Relaxed point defects in InGaAl2O6 (C2/c)

Each is one defect in a periodic cell, named by the atoms that it adds and removes. Nearby atoms may have rearranged, and its site needn't be the most stable one. Unless it was free, the lattice is the bulk crystal's, which may come from another functional.

One interstitial In atom (Al16Ga8In9O48, charge +2, atomic moments summing to 0.8 μB), loosely relaxed in r2SCAN:
81
Lattice="-6.8473 -5.0681 5.2006 6.8473 -5.0681 -5.2006 3.8998 0 10.3929" pbc="T T T"
O 4.914 -5.814 -3.482
O 6.363 -4.308 -1.711
In 5.098 -6.129 -1.294
O 3.635 -4.325 -0.981
O 3.675 -7.547 -0.427
O 1.096 -4.59 -0.166
O 7.747 -5.65 0.113
O 0.73 -7.648 0.389
Al 0.615 -5.983 0.93
O 5.247 -5.775 0.887
O 0.766 -0.74 0.857
In 2.588 -3.871 0.973
In -0.588 -9.118 1.293
Ga 3.84 -6.986 1.311
Ga -0.6 -2.008 1.298
In 5.132 -3.68 1.64
Al 6.97 -5.954 1.65
O 2.351 -5.874 1.732
Al -1.973 -5.828 1.671
O -2.019 -7.61 2.022
O 2.214 -2.323 2.33
O 8.666 -5.672 2.447
O -0.183 -5.687 2.454
O 2.117 -9.436 2.719
O 6.549 -4.537 2.774
O -2.276 -4.548 2.856
O 3.994 -7.579 3.037
O -0.473 -2.587 3.016
Al -0.482 -4.31 3.55
O 4.013 -4.261 3.528
Al 8.386 -4.333 3.573
Ga -1.898 -8.125 3.759
In 2.608 -6.151 3.927
Ga 2.634 -3.056 3.968
O 1.296 -4.376 4.204
Al -3.265 -4.183 4.234
Al 1.258 -9.347 4.255
Al 5.689 -4.351 4.401
O 1.287 -7.654 4.828
O 5.687 -2.601 4.806
O 7.443 -4.617 5.039
O -1.147 -4.306 5.189
O -1.489 -7.317 5.347
O 5.261 -5.764 5.321
O -3.47 -5.511 5.362
O 2.676 -2.553 5.708
Al -1.681 -5.686 6.115
O 2.678 -5.747 6.096
Al 2.722 -0.805 6.129
Al 7.121 -5.953 6.157
In 1.164 -4.053 6.396
Ga 5.789 -1.998 6.527
Ga 1.447 -7.079 6.551
Al 4.375 -5.893 6.832
Al -4.391 -5.72 6.867
O -0.009 -5.909 6.974
O 4.255 -7.627 7.299
O -0.052 -2.551 7.378
O 6.188 -5.764 7.629
O -2.589 -5.666 7.644
O 4.076 -4.55 7.955
O 1.51 -7.67 8.286
O 5.891 -2.588 8.258
Al 5.822 -4.361 8.603
O 1.447 -4.344 8.631
Al -2.911 -4.27 8.719
Ga 4.46 -8.143 9.037
In 0.178 -6.123 9.144
Ga 0.126 -3.082 9.111
In 4.509 -1.068 9.078
Al 3.087 -4.299 9.391
O 3.189 -9.462 9.505
O -1.216 -4.348 9.484
O 3.205 -2.602 9.961
O -3.755 -4.545 10.236
O 2.802 -5.634 10.519
O 0.312 -2.598 10.862
O 0.233 -5.756 11.311
In -1.19 -4.02 11.645
O -2.443 -5.839 12.119
O -1.01 -4.294 13.84

O in place of one Ga atom (Al16Ga7In8O49, charge +1), loosely relaxed in r2SCAN:
80
Lattice="-6.8473 -5.0681 5.2006 6.8473 -5.0681 -5.2006 3.8998 0 10.3929" pbc="T T T"
O 5.27 -6.114 -3.541
O 6.17 -4.469 -1.626
In 4.648 -5.972 -1.278
O 3.583 -4.082 -0.689
O 3.629 -7.646 -0.426
O 1.009 -4.334 -0.126
O 0.843 -7.482 0.362
O 0.866 -0.953 0.63
Al 0.755 -5.756 0.925
O 5.138 -5.844 0.897
Ga 3.777 -7.074 1.317
In -0.214 -9.107 1.392
In 3.874 -3.963 1.435
Al -2.069 -5.948 1.619
O 2.505 -5.717 1.581
Al 6.826 -5.849 1.682
O -0.722 -2.069 1.681
O -1.807 -7.593 2.211
O 2.539 -2.419 2.305
O 8.691 -5.475 2.421
O 1.611 -9.555 2.486
O 0.205 -5.702 2.63
O -2.166 -4.593 2.748
O 6.407 -4.507 2.752
O -0.547 -2.432 3.011
O 3.727 -7.596 3.062
Al -0.479 -4.345 3.525
O 3.838 -4.417 3.582
Al 8.335 -4.229 3.595
In 2.172 -6.115 3.724
Ga -1.811 -8.069 3.975
Ga 2.652 -3.019 4.023
Al 1.15 -9.479 4.203
Al -3.181 -4.278 4.197
Al 5.566 -4.33 4.275
O 1.137 -4.099 4.358
O 1.038 -7.751 4.731
O 5.549 -2.575 4.69
O 7.438 -4.593 5.065
O -1.358 -4.428 5.055
O -3.521 -5.628 5.288
O 0.866 -0.668 5.352
O 5.225 -5.565 5.531
O -1.634 -7.505 5.727
O 2.779 -2.54 5.788
O 2.449 -5.862 5.954
Al 6.902 -5.856 6.136
Al -1.761 -5.759 6.145
Al 2.656 -0.756 6.097
Ga 5.592 -2.016 6.435
Ga 1.095 -7.138 6.451
In 1.189 -3.991 6.502
Al 4.031 -5.975 6.724
Al -4.425 -5.833 6.818
O -0.108 -5.767 6.923
O 4.38 -7.603 7.293
O -2.718 -5.37 7.581
O 0.113 -2.455 7.557
O 6.799 -5.563 7.848
O 4.19 -4.839 8.006
O 5.709 -2.61 8.135
O 1.407 -7.609 8.203
O 1.526 -4.568 8.634
Al 5.872 -4.277 8.767
Al -2.708 -4.151 8.828
In 4.234 -1.155 8.997
Ga 4.567 -8.131 9.053
In 0.07 -6.092 9.097
Ga 0.855 -2.879 9.218
Al 3.219 -4.358 9.427
O 2.763 -2.598 9.409
O -1.104 -4.283 9.545
O 3.193 -9.338 9.581
O -3.897 -4.612 10.017
O 2.869 -5.587 10.679
O 0.309 -2.482 10.934
O 0.197 -5.898 11.297
In -1.056 -4.012 11.653
O -2.489 -5.716 12.041
O -0.92 -4.276 13.783

O in place of one Ga atom (Al16Ga7In8O49, charge -1), loosely relaxed in r2SCAN:
80
Lattice="-6.8473 -5.0681 5.2006 6.8473 -5.0681 -5.2006 3.8998 0 10.3929" pbc="T T T"
O 4.996 -6.053 -3.396
O 6.335 -4.346 -1.696
In 4.99 -6.047 -1.178
O 3.668 -4.304 -0.848
O 3.664 -7.602 -0.423
O 1.024 -4.364 -0.146
O 7.674 -5.677 0.133
O 0.814 -7.511 0.39
O 0.846 -0.651 0.688
Al 0.712 -5.772 0.908
O 5.14 -5.808 0.968
In -0.363 -9.188 1.322
Ga 3.745 -7.058 1.316
In 3.832 -3.965 1.335
Al -1.974 -5.898 1.637
O 2.45 -5.727 1.65
Al 6.875 -5.815 1.714
O -1.155 -2.259 1.706
O -1.918 -7.636 2.108
O 2.501 -2.462 2.173
O 8.657 -5.478 2.411
O -0.047 -5.691 2.508
O -2.234 -4.601 2.816
O 6.464 -4.472 2.794
O 3.822 -7.607 3.046
O -0.564 -2.458 3.043
O 3.894 -4.35 3.524
Al -0.514 -4.312 3.521
Al 8.294 -4.23 3.596
In 2.399 -6.1 3.832
Ga -1.84 -8.102 3.866
Ga 2.617 -3.015 3.915
Al -3.238 -4.239 4.209
O 1.206 -4.232 4.233
Al 1.233 -9.403 4.251
Al 5.594 -4.321 4.306
O 1.19 -7.676 4.779
O 5.57 -2.594 4.816
O 7.468 -4.588 5.116
O -1.225 -4.366 5.133
O -3.425 -5.557 5.342
O 5.276 -5.675 5.383
O -1.697 -7.538 5.6
O 2.675 -2.523 5.671
O 2.622 -5.787 6.018
Al -1.719 -5.781 6.108
Al 2.682 -0.785 6.141
Al 7.029 -5.925 6.167
In 1.151 -4.019 6.427
Ga 1.34 -7.092 6.518
Ga 5.73 -1.993 6.55
O -0.032 -5.853 6.846
Al 4.296 -5.881 6.806
Al -4.444 -5.83 6.769
O 4.282 -7.584 7.319
O 0.099 -2.455 7.489
O 6.316 -5.678 7.732
O -2.528 -5.599 7.668
O 4.094 -4.573 7.922
O -4.824 -4.508 7.888
O 1.417 -7.584 8.276
O 5.855 -2.562 8.271
O 1.448 -4.572 8.595
Al -2.866 -4.261 8.748
Al 5.843 -4.299 8.737
Ga 4.516 -8.129 9.065
In -0.044 -6.082 9.06
In 4.227 -1.174 9.136
Ga 0.684 -2.959 9.192
Al 3.147 -4.298 9.386
O 2.685 -2.562 9.404
O 3.144 -9.332 9.528
O -1.184 -4.274 9.514
O -3.815 -4.555 10.202
O 2.842 -5.584 10.578
O 0.26 -2.562 10.922
O 0.232 -5.83 11.3
In -1.168 -4.018 11.636
O -2.486 -5.815 12.131
O -0.956 -4.234 13.791

O in place of one Ga atom (Al16Ga7In8O49, charge -3), loosely relaxed in r2SCAN:
80
Lattice="-6.8473 -5.0681 5.2006 6.8473 -5.0681 -5.2006 3.8998 0 10.3929" pbc="T T T"
O 4.821 -5.382 -3.64
O 6.463 -4.276 -1.767
Ga 4.973 -3.168 -1.377
In 5.646 -6.344 -1.05
O 3.612 -4.324 -0.87
O 3.748 -7.639 -0.446
O 0.998 -4.4 -0.15
O 7.606 -5.58 0.128
O 0.853 -7.547 0.397
O 0.697 -0.612 0.635
Al 0.739 -5.8 0.921
O 5.155 -5.861 0.965
Ga 3.704 -7.066 1.248
In -0.464 -9.074 1.267
In 3.812 -3.993 1.273
Al -1.928 -5.841 1.663
O 2.456 -5.754 1.665
Al 6.849 -5.818 1.724
O 2.45 -2.494 2.01
O -2.003 -7.592 2.115
O -1.724 -1.588 2.201
O -0.127 -5.73 2.443
O 8.627 -5.486 2.39
O 6.389 -4.429 2.705
O -2.181 -4.478 2.776
O 3.882 -7.713 2.959
O 3.828 -4.175 3.426
Al 8.217 -4.201 3.539
Al -0.374 -4.415 3.598
O 0.202 -2.716 3.597
Ga 2.135 -3.049 3.763
In 2.899 -6.118 4.042
Al 1.313 -9.373 4.216
Al 5.497 -4.246 4.237
O 1.341 -4.703 4.347
Al -3.115 -4.273 4.257
O 1.391 -7.685 4.762
O 5.551 -2.553 4.873
O 7.249 -4.548 4.968
O -1.304 -4.51 5.089
O 4.971 -5.673 5.178
O -1.674 -7.592 5.546
O -3.439 -5.553 5.46
O 2.529 -2.53 5.546
Al -1.707 -5.88 6.133
Al 2.674 -0.839 6.12
O 2.674 -5.856 6.244
Al 7.131 -5.819 6.161
Ga 1.347 -7.129 6.495
In 1.309 -4.093 6.475
Ga 5.771 -1.951 6.593
Al -4.648 -5.918 6.657
O 0.029 -5.857 6.747
Al 4.384 -5.828 6.857
O 4.385 -7.572 7.355
O 6.122 -5.532 7.537
O 0.126 -2.474 7.455
O -2.214 -5.747 7.832
O -4.673 -4.689 7.908
O 4.024 -4.468 7.923
O 1.326 -7.575 8.265
O 5.829 -2.507 8.323
O 1.377 -4.594 8.645
Al -2.839 -4.362 8.725
Al 5.829 -4.252 8.747
In -0.207 -6.074 8.967
Ga 4.567 -8.18 9.074
In 4.089 -1.183 9.1
Ga 0.582 -2.979 9.192
Al 3.097 -4.325 9.408
O 3.078 -9.274 9.456
O 2.617 -2.592 9.467
O -1.182 -4.187 9.579
O -3.784 -4.623 10.197
O 2.84 -5.665 10.537
O 0.202 -2.43 10.887
O 0.231 -5.759 11.336
In -1.069 -3.978 11.697
O -2.527 -5.85 12.154
O -0.902 -4.29 13.837

O in place of one Ga atom (Al16Ga7In8O49, charge -2, atomic moments summing to 0.8 μB), loosely relaxed in r2SCAN:
80
Lattice="-6.8473 -5.0681 5.2006 6.8473 -5.0681 -5.2006 3.8998 0 10.3929" pbc="T T T"
O 4.905 -6.678 -2.897
O 6.424 -4.345 -1.801
Ga 4.985 -3.163 -1.351
In 5.718 -6.326 -0.949
O 3.64 -4.336 -0.837
O 3.802 -7.599 -0.469
O 1.003 -4.407 -0.157
O 7.542 -5.57 0.136
O 0.858 -7.555 0.405
O 0.648 -0.644 0.682
Al 0.731 -5.806 0.913
O 5.148 -5.848 1.052
Ga 3.712 -7.08 1.248
In -0.502 -9.058 1.253
In 3.823 -3.995 1.307
Al -1.925 -5.853 1.657
O 2.446 -5.77 1.663
Al 6.867 -5.805 1.779
O 2.475 -2.49 2.021
O -1.979 -7.618 2.123
O -0.123 -5.736 2.446
O 8.634 -5.458 2.383
O -2.183 -4.477 2.76
O 6.418 -4.406 2.751
O 3.854 -7.718 2.966
O 3.817 -4.225 3.475
Al 8.246 -4.16 3.539
O 0.16 -2.678 3.475
Al -0.407 -4.393 3.566
Ga 2.118 -3.024 3.759
In 2.731 -6.133 3.924
Al 1.301 -9.392 4.213
Al 5.494 -4.194 4.24
O 1.285 -4.64 4.338
Al -3.107 -4.254 4.255
O 1.303 -7.691 4.716
O 5.531 -2.516 4.864
O 7.346 -4.431 5.02
O -1.318 -4.483 5.071
O 5.167 -5.619 5.269
O -3.448 -5.533 5.464
O 2.512 -2.501 5.534
O -1.666 -7.582 5.562
Al 6.901 -5.792 6.015
Al -1.7 -5.855 6.124
O 2.733 -5.882 6.113
Al 2.723 -0.834 6.15
Ga 1.36 -7.11 6.45
In 1.342 -4.092 6.48
Ga 5.797 -1.962 6.594
Al -4.657 -5.918 6.653
O 0.052 -5.831 6.709
O 8.667 -5.637 6.685
Al 4.383 -5.844 6.866
O 4.4 -7.58 7.356
O 0.142 -2.47 7.465
O 6.165 -5.55 7.578
O -2.186 -5.733 7.828
O -4.669 -4.714 7.923
O 4.008 -4.486 7.907
O 1.369 -7.547 8.221
O 5.843 -2.528 8.322
O 1.391 -4.605 8.641
Al -2.846 -4.368 8.742
Al 5.861 -4.266 8.761
In -0.208 -6.069 8.939
Ga 4.583 -8.179 9.078
In 4.119 -1.203 9.114
Ga 0.593 -2.997 9.19
Al 3.111 -4.338 9.409
O 3.099 -9.285 9.47
O 2.638 -2.604 9.473
O -1.191 -4.192 9.592
O -3.815 -4.614 10.214
O 2.849 -5.68 10.535
O 0.225 -2.438 10.877
O 0.25 -5.777 11.34
In -1.022 -3.985 11.703
O -2.503 -5.858 12.176
O -0.886 -4.286 13.844

O in place of one Al atom (Al15Ga8In8O49, charge +1), loosely relaxed in r2SCAN:
80
Lattice="-6.8473 -5.0681 5.2006 6.8473 -5.0681 -5.2006 3.8998 0 10.3929" pbc="T T T"
O 4.956 -5.755 -3.555
O 6.304 -4.341 -1.625
In 4.928 -6.098 -1.362
O 3.613 -4.233 -0.805
O 3.573 -7.671 -0.734
O 7.622 -5.642 0.194
O 1.039 -4.205 0.227
O 1.363 -7.876 0.629
O 4.922 -5.986 0.793
O 0.828 -0.896 0.834
O 1.03 -5.386 0.984
Ga 3.298 -7.206 1.065
Ga -0.626 -2.021 1.25
In 4.168 -3.975 1.435
In -0.194 -9.104 1.467
Al 6.637 -5.824 1.632
O 2.463 -5.54 1.731
O 0.037 -5.304 1.959
O -1.742 -7.575 2.1
O 2.588 -2.573 2.186
O 8.551 -5.517 2.498
O 6.056 -4.411 2.514
O -2.044 -4.826 2.816
O 3.672 -7.664 2.862
O -0.504 -2.545 2.998
Al -0.443 -4.223 3.531
O 3.844 -4.424 3.667
Al 8.588 -4.231 3.66
Ga -1.882 -8.097 3.858
Ga 2.55 -3.111 3.923
In 2.723 -6.181 4.072
Al -3.11 -4.376 4.172
O 1.203 -4.44 4.245
Al 1.172 -9.381 4.312
Al 5.628 -4.333 4.252
O 5.598 -2.588 4.746
O 1.205 -7.615 4.757
O 7.391 -4.609 4.867
O -1.268 -4.375 5.113
O -3.46 -5.618 5.347
O 5.266 -5.686 5.396
O -1.6 -7.486 5.562
O 2.541 -2.532 5.661
Al -1.7 -5.783 6.143
Al 7.13 -5.849 6.121
O 2.701 -5.842 6.213
Al 2.538 -0.781 6.174
In 1.029 -3.959 6.394
Ga 1.3 -7.088 6.512
Ga 5.601 -2.026 6.473
Al -4.342 -5.925 6.862
Al 4.424 -5.876 6.948
O -0.026 -5.815 6.955
O -0.178 -2.427 7.402
O 4.49 -7.575 7.522
O -2.607 -5.597 7.649
O 6.322 -5.574 7.667
O -4.906 -4.641 7.959
O 1.417 -7.685 8.23
O 4.151 -4.634 8.198
O 5.85 -2.574 8.216
O 1.35 -4.189 8.522
Al -3.007 -4.281 8.729
Al 5.889 -4.271 8.768
Ga 0.033 -2.972 9.12
In 4.541 -1.06 9.083
Ga 4.887 -8.127 9.241
In 0.246 -6.108 9.17
Al 2.913 -4.281 9.368
O -1.308 -4.247 9.519
O 3.362 -9.289 9.631
O 3.116 -2.584 9.899
O 2.435 -5.713 10.241
O -3.869 -4.514 10.261
O 0.286 -2.542 10.884
O 0.109 -5.816 11.353
In -1.246 -4.02 11.655
Al 1.87 -5.951 11.857
O -2.585 -5.85 12.124
O -0.879 -4.481 13.767

O in place of one Al atom (Al15Ga8In8O49, charge -1), loosely relaxed in r2SCAN:
80
Lattice="-6.8473 -5.0681 5.2006 6.8473 -5.0681 -5.2006 3.8998 0 10.3929" pbc="T T T"
O 4.959 -5.842 -3.519
O 6.397 -4.246 -1.716
In 5.002 -6.059 -1.344
O 3.778 -4.196 -0.884
O 3.474 -7.573 -0.761
O 7.634 -5.623 0.148
O 1.217 -4.112 0.106
O 1.302 -7.927 0.646
O 4.986 -6.027 0.784
O 0.788 -0.845 0.85
Ga 3.214 -7.17 1.038
O 1.131 -5.234 0.989
In 4.174 -3.978 1.339
Ga -0.57 -2.09 1.298
In -0.409 -9.06 1.364
Al -1.946 -6.003 1.65
Al 6.674 -5.848 1.606
O 2.468 -5.484 1.621
O -2.157 -7.828 1.865
O 2.594 -2.543 2.131
O 8.591 -5.473 2.432
O 6.081 -4.45 2.515
O -2.262 -4.487 2.627
O 3.659 -7.631 2.831
O -0.373 -2.675 3.007
O -0.676 -6.249 3.089
Al -0.562 -4.468 3.524
O 3.82 -4.394 3.616
Al 8.532 -4.212 3.615
Ga -1.657 -7.851 3.75
Ga 2.441 -3.131 3.831
In 2.661 -6.141 4.008
Al -3.154 -4.285 4.143
O 1.173 -4.491 4.224
Al 5.589 -4.359 4.233
Al 1.212 -9.364 4.276
O 1.313 -7.648 4.826
O 7.386 -4.682 4.829
O 5.608 -2.628 4.779
O -1.411 -4.317 5.079
O -3.492 -5.604 5.298
O 5.221 -5.682 5.374
O -1.571 -7.478 5.595
O 2.539 -2.526 5.586
Al 7.146 -5.857 6.132
Al -1.712 -5.759 6.083
Al 2.596 -0.786 6.13
O 2.694 -5.768 6.222
Ga 1.317 -7.042 6.534
In 1.222 -3.999 6.452
Ga 5.73 -2.042 6.512
Al -4.353 -5.905 6.817
O -0.009 -5.743 6.891
Al 4.446 -5.82 6.959
O -0.014 -2.453 7.409
O 4.481 -7.532 7.515
O -2.547 -5.594 7.618
O 6.302 -5.511 7.63
O -4.79 -4.657 7.983
O 4.15 -4.575 8.18
O 1.36 -7.629 8.262
O 5.865 -2.53 8.271
Al -3.008 -4.274 8.682
O 1.408 -4.322 8.663
Al 5.982 -4.232 8.807
In 0.054 -6.091 9.128
Ga 0.124 -3.02 9.132
In 4.503 -1.058 9.094
Ga 4.849 -8.079 9.248
Al 3.046 -4.31 9.505
O -1.295 -4.238 9.482
O 3.305 -9.267 9.574
O 3.073 -2.554 9.919
O -3.797 -4.524 10.254
O 2.747 -5.628 10.556
O 0.234 -2.528 10.88
O 0.151 -5.796 11.286
In -1.207 -4.032 11.67
O -2.545 -5.899 12.106
O -0.959 -4.46 13.788

O in place of one Al atom (Al15Ga8In8O49, charge -3), loosely relaxed in r2SCAN:
80
Lattice="-6.8473 -5.0681 5.2006 6.8473 -5.0681 -5.2006 3.8998 0 10.3929" pbc="T T T"
O 5.079 -5.981 -3.456
O 6.444 -4.182 -1.791
In 5.234 -6.103 -1.296
O 3.797 -4.383 -1.077
O 3.714 -7.596 -0.473
O 7.717 -5.553 0.044
O 1.712 -4.115 0.142
O 0.655 -7.69 0.383
O 5.189 -5.801 0.818
O 0.391 -4.164 0.793
O 0.817 -0.747 0.788
In -0.596 -9.103 1.244
In 3.672 -4.017 1.181
Ga 3.82 -7.076 1.304
Ga -0.172 -2.285 1.352
Al 6.848 -5.788 1.587
Al -2.053 -5.954 1.773
O -2.319 -7.804 1.888
O 2.689 -5.815 1.954
O 2.233 -2.388 2.09
O 8.632 -5.659 2.337
O 6.525 -4.425 2.668
O -2.23 -4.384 2.799
O 4.141 -7.754 3.008
O -0.785 -6.254 3.122
O -0.317 -2.652 3.19
O 4.021 -3.928 3.322
Al 8.261 -4.392 3.495
Al -0.505 -4.5 3.63
Ga -1.731 -7.915 3.728
Ga 2.419 -3.074 3.755
In 2.906 -6.094 4.026
O 1.31 -4.554 4.089
Al -3.406 -4.151 4.087
Al 1.26 -9.257 4.201
Al 5.596 -4.272 4.187
O 1.455 -7.63 4.882
O 7.334 -4.856 4.921
O 5.883 -2.626 4.866
O 4.763 -5.565 5.131
O -3.395 -5.405 5.3
O -0.937 -4.446 5.365
O 2.489 -2.577 5.527
O -1.812 -7.567 5.559
Al 2.65 -0.876 6.045
Al 7.365 -6.005 6.204
Al -1.646 -5.885 6.169
O 2.575 -5.646 6.334
In 1.019 -4.07 6.352
Ga 1.419 -7.088 6.624
Ga 5.837 -2.087 6.592
Al -4.345 -5.765 6.777
Al 4.36 -5.773 6.886
O -0.037 -6.038 7.118
O 4.296 -7.544 7.29
O -0.074 -2.427 7.344
O 6.181 -5.498 7.379
O -2.626 -5.743 7.617
O -4.681 -4.457 7.932
O 1.647 -7.709 8.337
O 5.78 -2.611 8.318
O 4.164 -4.799 8.41
O 1.459 -4.203 8.566
Al -2.865 -4.387 8.691
Al 5.943 -4.347 8.755
In 4.339 -1.102 9.035
Ga 4.309 -8.096 9.063
Ga 0.06 -3.049 9.053
In 0.44 -6.117 9.322
O 3.083 -9.533 9.441
O -1.144 -4.469 9.441
Al 2.999 -4.284 9.629
O 2.998 -2.484 9.936
O -3.64 -4.576 10.265
O 2.288 -5.659 10.477
O 0.045 -2.537 10.819
O 0.07 -5.686 11.582
In -1.408 -4.088 11.576
O -2.545 -6.014 12.074
O -1.138 -4.299 13.773

O in place of one In atom (Al16Ga8In7O49, charge -1), loosely relaxed in r2SCAN:
80
Lattice="-6.8473 -5.0681 5.2006 6.8473 -5.0681 -5.2006 3.8998 0 10.3929" pbc="T T T"
O 4.98 -5.697 -3.403
O 5.819 -4.456 -3.431
O 6.145 -4.193 -2.05
In 5.249 -6.191 -1.081
O 3.667 -4.395 -0.778
O 3.712 -7.592 -0.628
O 7.147 -5.548 -0.121
O 0.952 -4.372 -0.11
O 1.294 -7.363 0.398
O 0.807 -1.183 0.692
O 4.962 -6.044 1.038
Al 0.725 -5.77 0.963
Ga 3.299 -7.098 1.114
Ga -0.697 -2.101 1.175
In 4.113 -4.072 1.467
Al -1.97 -5.792 1.604
Al 6.745 -5.796 1.627
O 2.395 -5.562 1.797
O -2.594 -7.323 2.233
O 8.546 -5.343 2.164
O 2.72 -2.521 2.204
O -0.208 -5.734 2.474
O 6.133 -4.374 2.536
O -2.285 -4.435 2.688
O 3.604 -7.737 2.853
O -0.418 -2.588 2.925
Al -0.468 -4.308 3.499
Al 8.54 -4.197 3.517
O 3.885 -4.353 3.726
Ga -2.127 -8.042 3.817
In 2.563 -6.133 3.885
Ga 2.562 -3.068 3.925
Al 1.276 -9.441 4.209
Al -3.093 -4.279 4.257
O 1.211 -4.32 4.306
Al 5.652 -4.33 4.258
O 1.187 -7.728 4.699
O 7.472 -4.709 4.787
O -1.334 -4.451 5.014
O 5.765 -2.659 4.954
O 5.331 -5.738 5.33
O -1.692 -7.505 5.522
O -3.421 -5.47 5.567
O 2.549 -2.417 5.644
O 2.735 -5.918 6.041
Al -1.659 -5.793 6.147
Al 7.053 -5.795 6.098
Al 2.927 -0.794 6.225
Ga 1.346 -7.142 6.437
In 1.366 -4.035 6.535
Al -4.567 -6.02 6.743
O 0.102 -5.787 6.718
Al 4.421 -5.871 6.857
O 4.516 -7.55 7.491
O 0.144 -2.402 7.479
O 6.24 -5.461 7.602
O -2.085 -5.638 7.904
O 3.948 -4.544 7.911
O -4.73 -4.815 7.954
O 1.366 -7.608 8.205
O 5.8 -2.584 8.372
O 1.347 -4.439 8.713
Al -2.918 -4.294 8.737
Al 5.848 -4.292 8.844
In -0.171 -6.085 8.973
In 4.466 -1.081 9.035
Ga 0.235 -2.982 9.225
O 3.319 -9.419 9.341
Ga 4.675 -8.17 9.259
Al 3.096 -4.362 9.426
O -1.343 -3.924 9.671
O 2.88 -2.582 9.813
O -3.891 -4.631 10.212
O 2.879 -5.761 10.511
O 0.481 -2.464 11.009
O 0.249 -5.608 11.122
In -0.995 -3.946 11.802
Ga -0.667 -7.098 11.861
O -2.303 -5.853 12.103
O -0.892 -4.42 13.947

O in place of one In atom (Al16Ga8In7O49, charge -3), loosely relaxed in r2SCAN:
80
Lattice="-6.8473 -5.0681 5.2006 6.8473 -5.0681 -5.2006 3.8998 0 10.3929" pbc="T T T"
O 4.874 -6.056 -3.281
O 6.503 -4.586 -1.366
In 5.132 -6.202 -1.241
O 3.589 -4.332 -0.973
O 3.751 -7.626 -0.597
O 1.004 -4.446 -0.116
O 1.334 -7.368 0.351
O 7.808 -5.607 0.354
O 0.71 -1.001 0.61
O 5.01 -5.87 0.892
Al 0.71 -5.822 0.959
Ga 3.259 -7.132 1.088
In 3.821 -4.005 1.199
Ga -0.614 -2.063 1.306
Al 6.654 -5.934 1.612
Al -2.023 -5.686 1.56
O 2.411 -5.614 1.82
O 2.487 -2.501 2.048
O -2.79 -7.097 2.294
O -0.252 -5.714 2.427
O -2.23 -4.269 2.605
O 6.575 -4.638 2.748
O -0.659 -8.685 2.757
O 3.724 -7.772 2.767
O -0.193 -2.581 3.052
O 4.058 -4.117 3.365
Al -0.386 -4.316 3.484
Al 8.382 -4.325 3.556
Ga -2.084 -8.004 3.692
Ga 2.57 -3.045 3.795
In 2.919 -6.108 3.975
O 1.334 -4.408 4.244
Al -3.114 -4.28 4.153
Al 1.375 -9.424 4.335
Al 5.683 -4.338 4.275
O 1.385 -7.671 4.722
O -1.322 -4.549 4.933
O 7.417 -4.721 5.001
O 5.795 -2.662 4.964
O 4.892 -5.731 5.089
O -1.781 -7.523 5.477
O -3.459 -5.383 5.542
O 2.697 -2.526 5.56
Al -1.708 -5.829 6.108
O 2.649 -5.823 6.166
Al 2.767 -0.83 6.172
Al 7.296 -5.892 6.253
Ga 1.334 -7.122 6.458
In 1.388 -4.052 6.464
Al -4.659 -5.923 6.674
O 0.047 -5.796 6.717
Al 4.385 -5.825 6.816
O 6.116 -5.382 7.415
O 0.063 -2.525 7.359
O 4.446 -7.506 7.451
O -2.179 -5.796 7.846
O 2.139 -0.705 7.835
O -4.672 -4.836 8.022
O 3.942 -4.54 7.957
O 1.309 -7.676 8.189
O 5.582 -2.513 8.355
Al -2.923 -4.378 8.66
O 1.375 -4.435 8.658
Al 5.729 -4.233 8.732
In 4.096 -1.046 8.938
In -0.211 -6.107 8.951
Ga 0.204 -3.042 9.132
Ga 4.629 -8.172 9.219
O 3.2 -9.253 9.447
Al 3.069 -4.384 9.458
O -1.311 -4.085 9.472
O 2.84 -2.696 10.018
O -3.732 -4.548 10.256
O 2.867 -5.81 10.487
O 0.148 -2.445 10.851
O 0.231 -5.518 11.052
In -1.216 -3.961 11.666
Ga -0.736 -6.986 11.873
O -2.322 -5.82 11.978
O -0.917 -4.365 13.845
